Relaxed structures from a DFT study of an O vacancy near the interface of amorphous HfO2 on amorphous InGaZnO4

They can include metastable forms and reference structures, such as a clean host or a free molecule. Learned potentials proposed many of the starting structures, and made any amorphous part.

A periodic cell (Ga20Hf40In20O159Zn20), relaxed in r2SCAN:
259
Lattice="11 0 0 0 11 0 0 0 26.3517" pbc="T T T"
O 7.852 1.065 0.063
O 6.046 8.41 0.09
In 1.716 9.328 0.242
O 4.386 5.708 0.405
O 5.167 0.095 0.47
Ga 0.866 4.346 0.727
O 3.438 8.281 0.654
In 9.511 2.179 0.882
O 10.36 5.594 0.872
Zn 5.246 2.034 0.984
O 0.22 7.964 1.129
O 7.627 9.788 1.522
Zn 6.99 7.513 1.555
O 7.174 5.431 1.69
In 4.841 9.578 1.83
In 1.9 1.04 1.936
In 9.705 9.574 1.859
O 0.768 10.292 1.878
O 0.782 2.864 2.014
O 1.845 5.392 1.978
Zn 7.271 0.592 2.105
In 3.636 6.611 2.144
O 3.66 2.183 2.175
Ga 8.99 5.526 2.242
O 8.782 7.474 2.294
O 6.596 2.412 2.392
Ga 0.677 6.801 2.497
O 9.273 0.851 2.607
O 9.219 3.667 2.643
O 5.359 7.74 2.744
Zn 2.954 3.781 2.937
Zn 6.203 4.217 2.93
O 3.232 10.443 2.9
O 2.023 7.838 3.163
O 5.866 10.834 3.426
O 4.522 4.958 3.47
O 10.465 5.958 3.626
Zn 4.304 0.986 3.693
Ga 1.655 9.611 3.666
In 0.105 3.893 3.798
Zn 8.122 2.488 3.874
O 10.311 9.314 3.939
O 1.264 0.591 4.105
In 10.174 0.442 4.53
O 7.734 5.97 4.497
In 9.119 7.625 4.521
O 1.993 4.098 4.605
In 5.808 7.121 4.666
Ga 6.78 10.375 4.936
O 6.776 3.331 5.047
O 7.242 8.632 5.049
O 3.711 6.888 5.113
O 8.126 0.705 5.201
O 10.199 2.675 5.185
O 3.77 1.913 5.269
In 3.727 4.82 5.543
O 1.947 9.327 5.614
Ga 7.351 4.838 5.921
In 2.022 0.79 6.08
Zn 5.387 2.223 6.143
O 5.735 5.676 6.292
O 5.948 0.122 6.421
O 10.018 7.511 6.432
Ga 2.998 8.002 6.355
O 10.907 10.953 6.406
Zn 0.217 9.023 6.71
Ga 10.644 3.047 6.952
O 4.638 8.623 7.032
Ga 7.751 1.031 7.062
O 0.072 4.78 7.389
O 8.381 4.957 7.449
O 3.51 4.197 7.512
Ga 9.819 6.167 7.638
Zn 5.723 7.08 7.634
Ga 4.72 10.353 7.634
O 3.176 0.285 7.722
O 1.031 2.003 7.657
O 6.513 2.327 7.708
O 9.2 2.19 7.757
O 2.233 7.092 7.79
Zn 1.836 5.115 7.99
O 8.419 10.646 8.067
In 10.425 0.422 8.419
O 0.333 9.519 8.613
O 7.275 7.355 8.715
In 7.891 3.451 9.006
Zn 2.402 1.631 9.058
O 4.728 6.284 9.111
Ga 4.352 4.357 9.234
O 5.609 10.492 9.245
In 7.444 9.306 9.268
Zn 5.686 1.425 9.402
O 10.269 6.797 9.374
Ga 3.115 7.151 9.502
O 4.109 2.502 9.653
O 2.531 5.257 9.91
Ga 10.805 8.551 10.021
O 6.168 4.33 10.06
O 7.388 1.773 10.272
O 10.306 0.964 10.409
O 9.259 3.969 10.492
In 6.405 6.499 10.51
O 2.505 0.02 10.652
O 9.165 9.256 10.668
O 1.594 2.517 10.84
Ga 9.765 5.712 10.784
Ga 2.978 9.231 10.783
O 6.54 8.769 11.142
O 1.261 8.306 11.169
In 8.617 0.491 11.402
Ga 1.805 4.274 11.404
Zn 0.803 0.538 11.582
O 8.25 6.385 11.582
In 3.476 1.755 11.688
Zn 6.593 2.869 11.822
O 0.189 5.163 11.826
Ga 5.761 10.286 11.908
O 5.421 1.102 11.999
O 4.88 6.634 11.962
O 3.512 3.882 12.122
In 9.897 3.206 12.386
In 8.509 8.393 12.537
O 4.147 9.476 12.48
O 10.953 9.959 12.62
Ga 4.579 5.108 12.844
O 8.125 2.037 12.886
O 7.454 10.486 12.909
Ga 0.857 8.367 13.043
O 10.873 1.565 13.145
O 6.239 4.287 13.193
O 10.306 7.364 13.292
Zn 5.384 7.925 13.325
O 2.674 0.941 13.449
O 1.959 6.764 13.478
O 1.226 3.871 13.595
Zn 7.766 5.716 13.622
O 7.184 7.556 13.835
O 9.418 4.576 13.917
Hf 0.289 5.64 14.076
Zn 10.335 10.841 14.084
Zn 3.28 10.209 14.192
Hf 1.435 2.12 14.488
Hf 7.3 1.034 14.593
O 4.295 5.531 14.678
O 1.766 8.907 14.715
O 5.59 2.259 15.103
O 4.609 8.324 15.098
Hf 2.953 7.104 15.233
O 8.87 10.946 15.288
Hf 5.68 4.244 15.399
O 0.618 0.336 15.563
O 7.347 5.231 15.64
O 8.34 2.406 15.725
O 6.025 10.84 15.706
O 1.675 5.604 15.835
O 2.856 2.611 15.889
O 0.025 2.787 15.914
O 10.235 6.007 15.852
O 3.328 10.682 16.101
Hf 9.175 4.298 16.156
Hf 4.473 1.249 16.546
Hf 9.902 1.191 16.567
Hf 5.751 9.03 16.68
Hf 1.251 9.742 16.737
O 7.453 8.107 16.908
O 2.343 7.87 17.092
O 10.748 8.262 17.131
O 5.401 4.293 17.342
Hf 0.573 6.415 17.417
Hf 1.744 3.369 17.497
O 10.867 4.351 17.634
O 5.001 7.386 17.767
O 10.413 10.623 17.799
O 8.301 4.664 17.932
O 5.818 1.47 18.039
Hf 6.712 6.115 18.116
Hf 8.989 8.778 18.133
O 9.292 2.012 18.3
O 3.442 2.29 18.289
O 2.191 10.277 18.368
O 5.09 9.9 18.475
O 2.094 5.159 18.553
O 7.942 10.447 18.57
O 0.992 2.008 18.685
Hf 3.514 8.509 18.984
Hf 5.203 3.225 19.148
O 8.079 7.203 19.174
Hf 9.807 3.812 19.291
O 10.567 6.139 19.298
Hf 9.638 0.449 19.645
Hf 6.286 0.249 19.739
Hf 2.528 0.86 19.696
O 5.808 5.33 19.676
O 1.64 7.79 19.672
O 9.948 8.943 19.965
O 6.825 2.518 20.158
O 4.539 1.273 20.376
Hf 1.366 5.787 20.366
O 8.599 4.802 20.516
O 0.481 0.184 20.614
O 4.253 7.602 20.609
O 2.986 9.935 20.6
O 0.398 4.059 20.724
O 9.656 2.238 20.764
O 4.153 3.837 20.781
O 8.085 0.191 20.933
Hf 9.239 6.706 20.887
Hf 0.765 9.134 21.029
O 2.246 2.012 21.393
O 5.968 9.92 21.425
Hf 4.666 5.731 21.569
Hf 7.541 3.539 21.733
O 0.141 7.038 21.738
O 7.892 7.834 21.846
Hf 0.353 2.264 21.876
O 2.539 5.952 21.971
Hf 4.165 9.236 22.235
Hf 4.115 2.34 22.314
O 6.505 5.204 22.262
Hf 7.888 9.783 22.392
O 2.059 8.7 22.587
O 10.055 9.559 22.563
O 4.013 0.23 22.832
O 8.949 5.634 22.849
O 6.152 2.428 22.869
O 5.072 7.389 23.061
O 4.137 4.295 23.197
O 8.704 2.899 23.271
O 0.588 0.827 23.449
Hf 1.518 6.974 23.444
O 0.393 3.41 23.525
Hf 7.249 6.721 23.543
O 8.499 0.113 24.02
O 7.241 8.763 24.107
O 3.254 2.126 24.295
Hf 9.678 4.433 24.355
Hf 10.388 10.419 24.372
O 3.952 9.268 24.489
O 6.104 0.314 24.566
Hf 7.292 2.004 24.581
O 0.086 6.03 24.595
O 2.943 6.348 24.689
Hf 4.109 0.242 24.863
O 5.893 5.847 24.862
O 0.605 8.634 24.887
Hf 1.188 2.062 25.007
Hf 3.983 4.346 25.161
O 8.484 6.354 25.25
Hf 4.58 7.426 25.285
O 8.227 3.613 25.624
O 5.563 3.074 25.717
Hf 7.264 10.031 25.785
O 10.78 0.802 25.921
O 10.737 3.338 25.933
Hf 10.149 7.272 25.876
O 9.294 9.25 25.907
O 2.242 3.702 25.998
O 2.371 0.391 26.114
Zn 6.831 4.841 26.241

A periodic cell (Ga20Hf40In20O159Zn20, charge +2), relaxed in r2SCAN:
259
Lattice="11 0 0 0 11 0 0 0 26.3517" pbc="T T T"
O 7.849 1.073 0.077
O 6.026 8.436 0.148
In 1.7 9.348 0.243
O 5.144 0.147 0.495
O 4.378 5.732 0.453
Ga 0.884 4.372 0.715
O 3.422 8.313 0.681
In 9.528 2.206 0.847
O 10.39 5.64 0.893
Zn 5.226 2.081 0.999
O 0.186 8.011 1.148
Zn 6.944 7.566 1.65
O 7.612 9.811 1.56
O 7.166 5.497 1.68
In 4.824 9.617 1.837
In 1.897 1.073 1.903
In 9.689 9.616 1.87
O 0.764 10.311 1.922
Zn 7.264 0.672 2.045
O 0.761 2.88 1.997
O 1.818 5.393 2.033
O 3.647 2.22 2.205
Ga 8.987 5.563 2.2
In 3.61 6.656 2.157
O 8.771 7.51 2.321
O 6.563 2.511 2.427
Ga 0.642 6.827 2.497
O 9.273 0.87 2.561
O 9.204 3.715 2.615
Zn 2.918 3.821 2.925
Zn 6.125 4.341 2.874
O 5.293 7.799 2.864
O 3.227 10.488 2.943
O 2.002 7.858 3.159
O 5.856 10.935 3.364
O 4.451 5.008 3.517
Ga 1.649 9.645 3.623
Zn 4.291 1.047 3.702
In 0.091 3.943 3.748
O 10.43 5.995 3.65
Zn 8.06 2.619 3.85
O 1.239 0.671 4.102
O 10.266 9.385 4.053
In 10.163 0.544 4.479
In 9.028 7.647 4.494
O 7.578 6.078 4.558
O 1.953 3.956 4.652
In 5.67 7.297 4.85
Ga 6.833 10.459 4.807
O 7.239 8.732 5.023
O 10.119 2.724 5.109
O 6.765 3.391 5.126
O 8.147 0.774 5.181
O 3.777 1.935 5.343
O 3.466 6.844 5.281
In 3.647 4.805 5.551
O 1.816 9.348 5.561
In 1.984 1.022 6.02
Ga 7.238 4.949 5.963
Zn 5.421 2.33 6.13
O 5.942 0.233 6.268
O 5.599 5.729 6.378
O 9.925 7.603 6.442
Ga 2.955 8.174 6.355
Zn 0.01 9.185 6.384
O 10.932 0.155 6.477
O 4.774 8.62 6.693
Ga 10.48 3.121 6.848
Ga 7.685 1.057 7.018
O 0.03 4.839 7.227
O 8.36 4.975 7.433
Ga 4.813 10.335 7.39
O 3.04 10.911 7.548
O 1.119 2.342 7.589
O 3.513 4.281 7.573
Ga 9.783 6.191 7.574
O 9.155 2.211 7.742
O 6.471 2.305 7.757
Zn 5.348 7.016 7.822
O 8.348 10.635 8.02
Zn 1.671 4.385 8.064
O 2.519 8.113 8.245
In 10.246 0.465 8.445
O 0.307 9.586 8.624
O 7 7.345 8.733
Ga 2.162 9.863 8.877
In 7.813 3.49 9
O 5.547 10.444 9.039
Zn 2.209 1.843 9.141
In 7.368 9.284 9.222
Ga 4.366 4.359 9.271
O 10.192 6.779 9.324
O 4.324 6.358 9.398
Zn 5.653 1.336 9.455
O 4.049 2.484 9.566
O 2.005 5.158 9.835
Ga 2.571 6.917 9.751
O 6.133 4.489 9.894
Ga 10.77 8.467 10.01
O 2.308 0.112 10.185
O 7.366 1.812 10.283
O 10.272 0.97 10.415
O 9.251 3.92 10.443
In 6.303 6.589 10.598
O 9.198 9.225 10.649
Ga 9.706 5.664 10.745
O 1.436 8.011 10.796
O 1.547 2.52 10.92
O 6.566 8.84 11.108
In 8.576 0.494 11.407
Zn 0.855 0.558 11.54
Ga 1.708 4.271 11.549
In 3.502 1.838 11.626
O 8.221 6.367 11.557
O 5.389 1.043 11.758
O 3.584 4.028 11.806
Zn 6.588 2.768 11.922
O 0.065 5.139 11.87
Ga 5.782 10.243 12.046
O 4.932 6.725 12.136
In 9.869 3.155 12.38
In 8.555 8.337 12.524
O 0.337 9.884 12.459
O 8.123 1.994 12.917
Ga 4.559 5.129 12.851
Ga 1.123 8.267 12.882
O 7.524 10.464 12.928
O 4.481 9.489 12.991
O 10.891 1.518 13.132
O 6.196 4.235 13.13
O 10.447 7.423 13.21
O 2.674 0.937 13.292
O 2.044 6.677 13.356
O 1.345 3.877 13.507
Zn 7.757 5.629 13.619
Zn 5.51 7.93 13.592
O 9.458 4.519 13.916
O 7.331 7.5 13.886
Zn 10.564 10.673 13.985
Hf 0.262 5.66 14.058
Zn 3.307 10.281 14.239
Hf 1.497 2.111 14.451
Hf 7.419 0.914 14.67
O 4.25 5.404 14.673
O 1.882 8.824 14.681
O 5.666 2.172 15.104
Hf 2.986 7.072 15.23
O 9.07 10.861 15.191
Hf 5.655 4.156 15.423
O 4.739 8.071 15.384
O 0.751 0.271 15.505
O 7.361 5.074 15.556
O 8.451 2.297 15.741
O 2.934 2.567 15.838
O 1.653 5.604 15.761
O 10.217 5.968 15.829
O 6.143 10.762 15.786
O 0.137 2.75 15.875
O 3.388 10.647 16.127
Hf 9.188 4.238 16.157
Hf 10.038 1.124 16.532
Hf 4.552 1.192 16.582
Hf 1.32 9.669 16.744
Hf 5.841 8.98 16.818
O 7.509 7.976 16.954
O 2.386 7.798 17.098
O 10.795 8.205 17.119
O 5.424 4.279 17.362
Hf 0.59 6.356 17.401
Hf 1.787 3.311 17.472
O 10.888 4.294 17.611
O 10.482 10.563 17.768
O 8.316 4.628 17.919
O 5.086 7.383 17.982
O 5.888 1.458 18.059
Hf 6.742 6.087 18.206
Hf 9.045 8.709 18.151
O 9.365 1.95 18.261
O 3.491 2.244 18.265
O 2.228 10.213 18.378
O 2.109 5.114 18.521
O 5.097 9.919 18.535
O 7.967 10.365 18.541
O 1.045 1.931 18.621
Hf 3.553 8.474 19.045
Hf 5.225 3.194 19.176
O 8.116 7.171 19.239
Hf 9.826 3.762 19.282
O 10.594 6.108 19.29
Hf 9.682 0.394 19.618
Hf 2.566 0.815 19.695
O 5.848 5.268 19.747
O 1.684 7.752 19.695
Hf 6.323 0.232 19.762
O 10 8.935 19.963
O 6.852 2.495 20.181
O 4.569 1.261 20.382
Hf 1.389 5.748 20.352
O 8.639 4.764 20.524
O 0.521 0.156 20.604
O 3.005 9.915 20.631
O 9.7 2.18 20.732
O 0.426 4.012 20.691
O 4.271 7.589 20.691
O 4.151 3.818 20.795
O 8.126 0.142 20.907
Hf 9.267 6.673 20.923
Hf 0.804 9.111 21.04
O 2.267 1.982 21.376
O 5.991 9.921 21.463
Hf 4.669 5.705 21.608
Hf 7.532 3.553 21.744
O 0.169 7.011 21.738
Hf 0.375 2.227 21.86
O 7.927 7.828 21.877
O 2.541 5.909 21.981
Hf 4.12 2.326 22.326
O 6.512 5.208 22.308
Hf 4.187 9.227 22.275
Hf 7.905 9.779 22.404
O 2.081 8.676 22.613
O 10.075 9.556 22.577
O 4.028 0.23 22.851
O 6.154 2.42 22.883
O 8.959 5.634 22.855
O 5.092 7.394 23.113
O 4.152 4.288 23.219
O 8.707 2.899 23.259
Hf 1.538 6.945 23.441
O 0.61 0.822 23.455
O 0.404 3.404 23.505
Hf 7.251 6.731 23.566
O 8.506 0.128 24.024
O 7.25 8.765 24.138
O 3.254 2.124 24.307
Hf 9.7 4.427 24.334
Hf 10.397 10.432 24.372
O 3.955 9.278 24.521
O 6.11 0.309 24.59
Hf 7.3 1.996 24.575
O 0.095 6.035 24.604
O 2.96 6.348 24.711
Hf 4.114 0.252 24.883
O 5.892 5.854 24.902
O 0.6 8.649 24.899
Hf 1.201 2.086 24.994
Hf 4.01 4.368 25.182
O 8.493 6.355 25.264
Hf 4.583 7.439 25.313
O 8.259 3.6 25.628
O 5.581 3.092 25.732
Hf 7.269 10.03 25.804
O 10.789 0.833 25.925
O 10.763 3.381 25.919
Hf 10.154 7.296 25.867
O 9.294 9.277 25.927
O 2.272 3.709 26.023
O 2.367 0.399 26.141
Zn 6.886 4.852 26.23

A periodic cell (Ga20Hf40In20O159Zn20, charge +2), relaxed in HSE06:
259
Lattice="11 0 0 0 11 0 0 0 26.3517" pbc="T T T"
O 7.766 1.095 0.105
O 5.979 8.487 0.056
In 1.664 9.402 0.219
O 4.328 5.775 0.411
O 5.082 0.172 0.503
O 3.363 8.35 0.663
Ga 0.875 4.368 0.773
In 9.415 2.22 0.859
O 10.4 5.669 0.921
Zn 5.184 2.076 1.04
O 0.162 8.052 1.127
Zn 6.985 7.59 1.487
O 7.587 9.788 1.524
O 7.146 5.481 1.668
In 4.778 9.627 1.808
In 9.662 9.637 1.837
O 0.716 10.355 1.87
In 1.886 1.089 1.955
O 1.838 5.439 2.018
Zn 7.222 0.618 2.117
O 0.866 2.955 2.127
In 3.58 6.705 2.123
Ga 8.96 5.523 2.203
O 3.646 2.208 2.319
O 8.762 7.479 2.299
Ga 0.597 6.814 2.436
O 6.548 2.474 2.478
O 9.226 0.82 2.55
O 9.192 3.685 2.628
O 5.355 7.787 2.651
Zn 6.069 4.302 2.805
O 3.158 10.464 2.899
Zn 2.892 3.838 2.985
O 1.903 7.859 3.181
O 5.819 10.836 3.429
O 4.454 5.071 3.48
O 10.435 5.968 3.635
Ga 1.548 9.65 3.572
Zn 4.248 0.954 3.772
In 0.081 3.949 3.847
Zn 7.976 2.657 3.94
O 10.268 9.354 4.011
O 1.145 0.612 4.112
In 10.055 0.492 4.473
O 7.71 5.928 4.52
In 5.904 7.146 4.524
In 9.09 7.596 4.454
O 1.99 4.136 4.729
O 3.845 7.244 4.914
Ga 6.718 10.338 4.914
O 10.015 2.634 5.045
O 7.271 8.63 4.99
O 8.014 0.668 5.248
O 6.63 3.361 5.23
O 3.786 1.459 5.535
In 3.6 5.255 5.497
O 1.792 9.393 5.57
Ga 7.213 4.904 5.99
In 1.926 0.705 6.059
Ga 2.886 8.076 6.182
O 5.666 5.896 6.288
Zn 5.082 2.589 6.352
O 9.914 7.52 6.413
Zn 10.976 9.129 6.382
O 10.782 0.101 6.471
O 5.95 10.77 6.564
Ga 10.439 2.882 6.803
O 10.984 4.618 6.945
Ga 7.519 0.897 7.061
O 2.221 6.607 7.132
O 3.798 4.006 7.214
Ga 9.874 5.998 7.412
O 1.115 2.219 7.49
Zn 1.798 4.218 7.497
O 8.321 4.932 7.472
O 4.169 8.534 7.462
Ga 4.641 10.279 7.71
O 9.102 2.095 7.766
O 6.399 2.181 7.78
Zn 5.428 7.074 7.779
O 2.87 10.85 7.814
O 8.276 10.559 8.131
In 10.164 0.354 8.488
O 0.321 9.532 8.499
O 6.908 7.392 8.935
In 7.901 3.382 9.027
Ga 2.594 6.605 8.957
Zn 2.093 1.803 9.144
Ga 4.304 4.271 9.082
O 4.367 6.172 9.192
O 10.323 6.502 9.161
Ga 2.087 9.829 9.174
O 2.128 4.858 9.406
In 7.638 9.159 9.423
O 5.273 10.485 9.436
Zn 5.622 1.483 9.507
O 3.922 2.486 9.509
O 6.123 4.321 9.731
Ga 10.902 8.175 9.701
O 1.841 8.059 9.847
O 2.24 0.155 10.376
O 7.346 1.87 10.373
O 10.138 0.736 10.475
O 9.395 3.824 10.519
In 6.371 6.213 10.555
O 9.446 8.782 10.593
Ga 9.792 5.595 10.736
O 1.427 2.565 10.89
Ga 1.684 4.357 11.256
O 7.033 9.799 11.28
Ga 5.268 10.392 11.364
In 8.385 0.439 11.507
O 8.275 6.271 11.486
Zn 0.739 0.506 11.605
In 3.367 2.01 11.63
O 5.24 1.216 11.718
O 3.505 4.19 11.733
O 0.348 5.532 11.709
Zn 6.512 2.748 12.048
O 5.05 6.79 11.983
In 9.836 3.046 12.453
O 0.475 9.85 12.61
In 8.879 8.426 12.658
O 4.444 9.542 12.693
Ga 4.476 5.288 12.804
O 8.055 1.976 13.008
O 6.109 4.331 13.054
O 10.966 1.523 13.207
O 2.814 0.982 13.332
Ga 1.146 8.38 13.348
O 8.645 10.442 13.319
O 1.349 3.869 13.394
O 10.556 7.428 13.437
Zn 5.607 8.127 13.374
Zn 7.801 5.697 13.484
O 2.152 6.816 13.539
O 7.38 7.574 13.676
O 9.562 4.594 13.782
Hf 0.426 5.601 14.044
Zn 10.517 10.765 14.095
Zn 3.496 10.317 14.211
Hf 1.617 2.15 14.435
O 4.272 5.489 14.638
Hf 7.793 0.906 14.864
O 1.994 8.931 14.929
O 5.915 2.256 15.154
O 4.779 8.193 15.18
Hf 5.693 4.223 15.344
O 7.403 5.137 15.398
Hf 3.096 7.106 15.399
O 0.939 0.345 15.618
O 9.335 10.97 15.697
O 8.782 2.423 15.797
O 3.128 2.685 15.768
O 10.329 5.994 15.773
O 6.451 10.832 15.835
O 0.413 2.902 15.858
O 1.757 5.541 15.857
Hf 9.163 4.396 16.135
O 3.906 10.643 16.077
Hf 4.695 1.362 16.553
Hf 5.706 9.163 16.732
Hf 10.378 1.351 16.802
Hf 1.178 9.675 16.843
O 7.386 8.127 16.99
O 10.693 8.231 17.15
O 2.288 7.814 17.187
O 5.481 4.381 17.3
Hf 1.88 3.463 17.365
Hf 0.556 6.382 17.412
O 10.847 4.315 17.625
O 4.921 7.448 17.807
O 8.276 4.804 17.864
O 10.55 10.618 17.968
O 5.906 1.54 18.108
Hf 6.655 6.235 18.167
Hf 8.959 8.828 18.158
O 1.074 1.902 18.308
O 3.509 2.397 18.251
O 2.342 10.287 18.277
O 9.351 2.027 18.406
O 2.067 5.21 18.546
O 5.134 9.922 18.602
O 7.963 10.483 18.668
Hf 3.507 8.539 19.036
Hf 5.236 3.317 19.177
O 8.049 7.277 19.22
Hf 9.778 3.879 19.316
O 10.552 6.147 19.288
Hf 2.546 0.892 19.637
Hf 9.578 0.481 19.727
O 5.745 5.416 19.694
O 1.622 7.847 19.726
Hf 6.265 0.274 19.803
O 9.921 8.911 20.015
O 6.819 2.644 20.226
O 4.527 1.325 20.365
Hf 1.335 5.827 20.364
O 8.565 4.881 20.507
O 0.477 0.255 20.593
O 2.935 10.008 20.609
O 0.409 4.053 20.661
O 4.219 7.666 20.684
O 9.645 2.297 20.834
O 4.149 3.888 20.793
Hf 9.216 6.788 20.881
O 8.03 0.261 21.015
Hf 0.739 9.191 21.053
O 2.237 2.06 21.317
O 5.942 9.952 21.487
Hf 4.617 5.775 21.605
Hf 7.545 3.644 21.801
O 0.11 7.047 21.752
Hf 0.361 2.288 21.886
O 7.883 7.86 21.901
O 2.494 5.973 21.978
Hf 4.092 2.387 22.31
O 6.452 5.278 22.283
Hf 4.118 9.287 22.263
Hf 7.843 9.815 22.431
O 2.02 8.732 22.597
O 10.026 9.634 22.566
O 3.986 0.288 22.843
O 6.121 2.502 22.909
O 8.874 5.59 22.879
O 5.031 7.455 23.117
O 4.093 4.333 23.209
O 8.658 2.925 23.341
Hf 1.48 7 23.437
O 0.578 0.867 23.464
O 0.353 3.44 23.548
Hf 7.214 6.753 23.572
O 8.448 0.146 24.061
O 7.24 8.789 24.137
O 3.206 2.17 24.294
Hf 9.654 4.453 24.389
Hf 10.35 10.478 24.377
O 3.873 9.33 24.507
O 6.055 0.343 24.59
Hf 7.234 2.035 24.601
O 0.043 6.077 24.595
O 2.898 6.378 24.694
Hf 4.062 0.299 24.871
O 5.848 5.887 24.88
O 0.56 8.691 24.89
Hf 1.154 2.112 25.025
Hf 3.945 4.402 25.171
O 8.465 6.379 25.284
Hf 4.524 7.476 25.282
O 8.216 3.616 25.688
O 5.513 3.128 25.776
Hf 7.236 10.068 25.785
O 10.718 0.864 25.919
Hf 10.125 7.33 25.869
O 9.267 9.299 25.918
O 10.727 3.384 26.003
O 2.232 3.719 26.039
O 2.318 0.461 26.147
Zn 6.806 4.864 26.22
